Relaxed structures from a DFT study of gaseous Ti(NMe2)(OH); name: (dimethylamido)(hydroxo)titanium

They can include metastable forms and fragments. An ion may have rearranged or come apart. Learned potentials proposed many of the starting structures.

The neutral form of Ti(NMe2)(OH) (2 C, 7 H, 1 N, 1 O and 1 Ti atoms, triplet), relaxed in ωB97X-D3(BJ):
12
pbc="F F F"
Ti -0.585 -0.324 1.615
C -1.034 0.877 -0.699
N 0.022 0.043 -0.157
C 1.096 -0.194 -1.086
H -1.528 0.426 -1.572
H -1.832 1.034 0.056
H -0.683 1.88 -0.981
H 1.856 -0.825 -0.621
H 1.579 0.744 -1.4
H 0.744 -0.701 -1.997
O -0.089 -1.212 3.136
H 0.455 -1.747 3.707

The cation of Ti(NMe2)(OH) (2 C, 7 H, 1 N, 1 O and 1 Ti atoms, charge +1, doublet), relaxed in ωB97X-D3(BJ):
12
pbc="F F F"
Ti -0.655 -0.235 1.544
C -1.068 0.889 -0.657
N -0.003 0.049 -0.128
C 1.105 -0.242 -1.022
H -1.579 0.432 -1.509
H -1.864 1.044 0.119
H -0.72 1.892 -0.921
H 1.828 -0.874 -0.509
H 1.598 0.685 -1.33
H 0.746 -0.763 -1.915
O 0.142 -1.192 2.787
H 0.47 -1.686 3.541

The anion of Ti(NMe2)(OH) (2 C, 7 H, 1 N, 1 O and 1 Ti atoms, charge -1, doublet), relaxed in ωB97X-D3(BJ):
12
pbc="F F F"
Ti -1.7 0.26 -0.736
C 0.505 -1.598 -0.067
N 0.067 -0.224 -0.013
C 1.057 0.615 0.601
H -0.255 -2.23 -0.539
H 1.437 -1.716 -0.65
H 0.697 -2.014 0.94
H 2.016 0.605 0.048
H 1.286 0.303 1.639
H 0.708 1.652 0.637
O -2.851 1.704 -0.99
H -2.968 2.642 -0.87
